Relaxed structures: Pm-3m HoRh(110) on P63/mmc Tl(10-11)

7 cells of HoRh(110) on 5 of Tl(10-11), with [1-1-2] along [1-10-1]; the film is strained by −0.1% and −2.0% in the plane and +1.2% along its normal. The learned potential PET-MAD placed the film on the substrate, for up to three pairs of terminations. DFT then relaxed up to 6 Å on each side of the interface, with the rest of the substrate held and the rest of the film rigid, and the same atoms of each slab alone.

The interface (35 Ho, 35 Rh and 50 Tl atoms), relaxed in r2SCAN+rVV10:
120
Lattice="-5.2483 -6.3083 0 12.246 -6.3083 0 0 0 38.4" pbc="T T F"
Tl 7.014 -11.264 7.551
Tl -1.733 -4.956 7.551
Tl 1.766 -4.956 7.551
Tl 5.265 -4.956 7.551
Tl 8.764 -4.956 7.551
Tl 0.012 -7.955 7.929
Tl 3.511 -7.955 7.929
Tl 7.01 -7.955 7.929
Tl 10.509 -7.955 7.929
Tl 1.762 -1.647 7.929
Tl 1.764 -9.896 10.233
Tl 5.263 -9.896 10.233
Tl 8.762 -9.896 10.233
Tl 0.015 -3.588 10.233
Tl 3.513 -3.588 10.233
Tl -1.752 -6.511 10.622
Tl 1.747 -6.511 10.622
Tl 5.246 -6.511 10.622
Tl 8.745 -6.511 10.622
Tl -0.002 -0.202 10.622
Tl 0 -8.491 12.835
Tl 3.499 -8.491 12.835
Tl 6.998 -8.491 12.835
Tl -1.749 -2.183 12.835
Tl 1.749 -2.183 12.835
Tl 5.248 -11.403 13.278
Tl -3.499 -5.095 13.278
Tl 0 -5.095 13.278
Tl 3.499 -5.095 13.278
Tl 6.998 -5.095 13.278
Tl -1.72 -6.987 15.519
Tl 1.773 -6.961 15.53
Tl 0.034 -0.783 15.499
Tl 8.704 -7.067 15.565
Tl 3.249 -9.976 15.787
Tl 6.863 -9.981 15.829
Tl 5.253 -7.048 15.823
Tl 4.917 -3.777 15.87
Tl -1.88 -3.641 15.947
Tl 1.515 -3.759 16.039
Tl 10.469 -5.559 17.961
Tl -3.537 -5.5 18.094
Tl 1.037 -8.567 18.211
Tl -0.052 -5.618 18.385
Tl 7.045 -5.296 18.356
Tl 2.773 -2.011 18.377
Tl 4.51 -8.893 18.476
Tl 7.998 -8.594 18.483
Tl 3.526 -5.449 18.464
Tl -0.646 -2.127 18.493
Ho 7.008 -11.591 20.846
Ho 2.537 -7.979 20.945
Ho 5.787 -7.097 20.907
Ho 9.04 -6.233 20.881
Ho -1.996 -4.372 20.859
Ho 1.291 -3.554 20.889
Ho 4.551 -2.653 20.931
Rh -2.971 -7.097 21.015
Rh 4.773 -9.833 21.112
Rh 0.256 -6.219 21.111
Rh 6.805 -4.411 21.09
Rh 8.022 -8.909 21.179
Rh 3.536 -5.321 21.19
Rh -0.955 -1.689 21.159
Rh 0.907 -8.464 23.349
Ho -1.361 -6.657 23.348
Rh 7.408 -6.67 23.345
Rh 10.656 -5.766 23.334
Rh -3.596 -4.857 23.321
Rh -0.347 -3.959 23.335
Rh 2.907 -3.065 23.342
Ho 3.158 -10.279 23.373
Ho 6.394 -9.376 23.392
Ho 9.662 -8.466 23.406
Rh 4.16 -7.563 23.359
Ho 1.889 -5.76 23.409
Ho 5.174 -4.867 23.403
Ho 0.676 -1.248 23.355
Ho 7.03 -11.621 25.776
Rh 4.781 -9.819 25.776
Rh 8.03 -8.918 25.776
Ho 2.532 -8.017 25.776
Rh -2.966 -7.115 25.776
Ho 5.781 -7.115 25.776
Rh 0.282 -6.214 25.776
Ho 9.03 -6.214 25.776
Rh 3.531 -5.313 25.776
Ho -1.967 -4.412 25.776
Rh 6.78 -4.412 25.776
Ho 1.282 -3.511 25.776
Ho 4.531 -2.61 25.776
Rh -0.967 -1.708 25.776
Ho 3.16 -10.271 28.215
Ho 6.409 -9.369 28.215
Ho 9.658 -8.468 28.215
Ho -1.338 -6.666 28.215
Ho 1.91 -5.765 28.215
Ho 5.16 -4.863 28.215
Ho 0.661 -1.259 28.215
Rh 0.909 -8.469 28.299
Rh 4.158 -7.568 28.299
Rh 7.407 -6.666 28.299
Rh 10.655 -5.765 28.299
Rh -3.59 -4.864 28.299
Rh -0.341 -3.963 28.299
Rh 2.908 -3.062 28.299
Rh 4.786 -9.821 30.453
Rh 8.035 -8.92 30.453
Rh -2.961 -7.118 30.453
Rh 0.288 -6.217 30.453
Rh 3.537 -5.315 30.453
Rh 6.785 -4.414 30.453
Rh -0.962 -1.711 30.453
Ho 7.033 -11.621 30.75
Ho 2.535 -8.017 30.75
Ho 5.783 -7.115 30.75
Ho 9.032 -6.214 30.75
Ho -1.964 -4.412 30.75
Ho 1.285 -3.511 30.75
Ho 4.534 -2.61 30.75

The strained slab of Pm-3m HoRh(110) alone (35 Ho and 35 Rh atoms), relaxed in r2SCAN+rVV10:
70
Lattice="-5.2483 -6.3083 0 12.246 -6.3083 0 0 0 23.04" pbc="T T F"
Ho 7.036 -11.629 6.63
Ho 2.538 -8.024 6.63
Ho 5.787 -7.123 6.63
Ho 9.035 -6.222 6.63
Ho -1.961 -4.42 6.63
Ho 1.288 -3.518 6.63
Ho 4.537 -2.617 6.63
Rh 4.787 -9.827 6.924
Rh 8.036 -8.926 6.924
Rh -2.96 -7.124 6.924
Rh 0.288 -6.222 6.924
Rh 3.537 -5.321 6.924
Rh 6.786 -4.42 6.924
Rh -0.961 -1.717 6.924
Ho 3.162 -10.278 9.112
Ho 6.411 -9.376 9.112
Rh 0.913 -8.475 9.078
Ho 9.66 -8.475 9.112
Rh 4.162 -7.574 9.078
Ho -1.336 -6.673 9.112
Rh 7.41 -6.673 9.078
Ho 1.912 -5.772 9.112
Rh 10.659 -5.772 9.078
Rh -3.586 -4.871 9.078
Ho 5.161 -4.87 9.112
Rh -0.337 -3.969 9.078
Rh 2.912 -3.068 9.078
Ho 0.663 -1.266 9.112
Ho 7.036 -11.63 11.518
Rh 4.786 -9.827 11.518
Rh 8.035 -8.926 11.518
Ho 2.537 -8.025 11.518
Rh -2.961 -7.124 11.518
Ho 5.786 -7.124 11.518
Rh 0.288 -6.222 11.518
Ho 9.035 -6.222 11.518
Rh 3.537 -5.321 11.518
Ho -1.961 -4.42 11.518
Rh 6.786 -4.42 11.518
Ho 1.288 -3.519 11.518
Ho 4.537 -2.618 11.518
Rh -0.962 -1.717 11.518
Ho 3.165 -10.279 13.957
Ho 6.414 -9.377 13.957
Rh 0.914 -8.477 14.041
Ho 9.663 -8.476 13.957
Rh 4.163 -7.576 14.041
Ho -1.333 -6.674 13.957
Rh 7.412 -6.675 14.041
Ho 1.916 -5.773 13.957
Rh 10.661 -5.774 14.041
Rh -3.584 -4.872 14.041
Ho 5.165 -4.872 13.957
Rh -0.336 -3.971 14.041
Rh 2.913 -3.07 14.041
Ho 0.666 -1.267 13.957
Rh 4.792 -9.829 16.195
Rh 8.04 -8.928 16.195
Rh -2.956 -7.126 16.195
Rh 0.293 -6.225 16.195
Rh 3.542 -5.324 16.195
Rh 6.791 -4.422 16.195
Rh -0.957 -1.719 16.195
Ho 7.038 -11.63 16.493
Ho 2.54 -8.025 16.493
Ho 5.789 -7.124 16.493
Ho 9.038 -6.222 16.493
Ho -1.959 -4.42 16.493
Ho 1.29 -3.519 16.493
Ho 4.539 -2.618 16.493
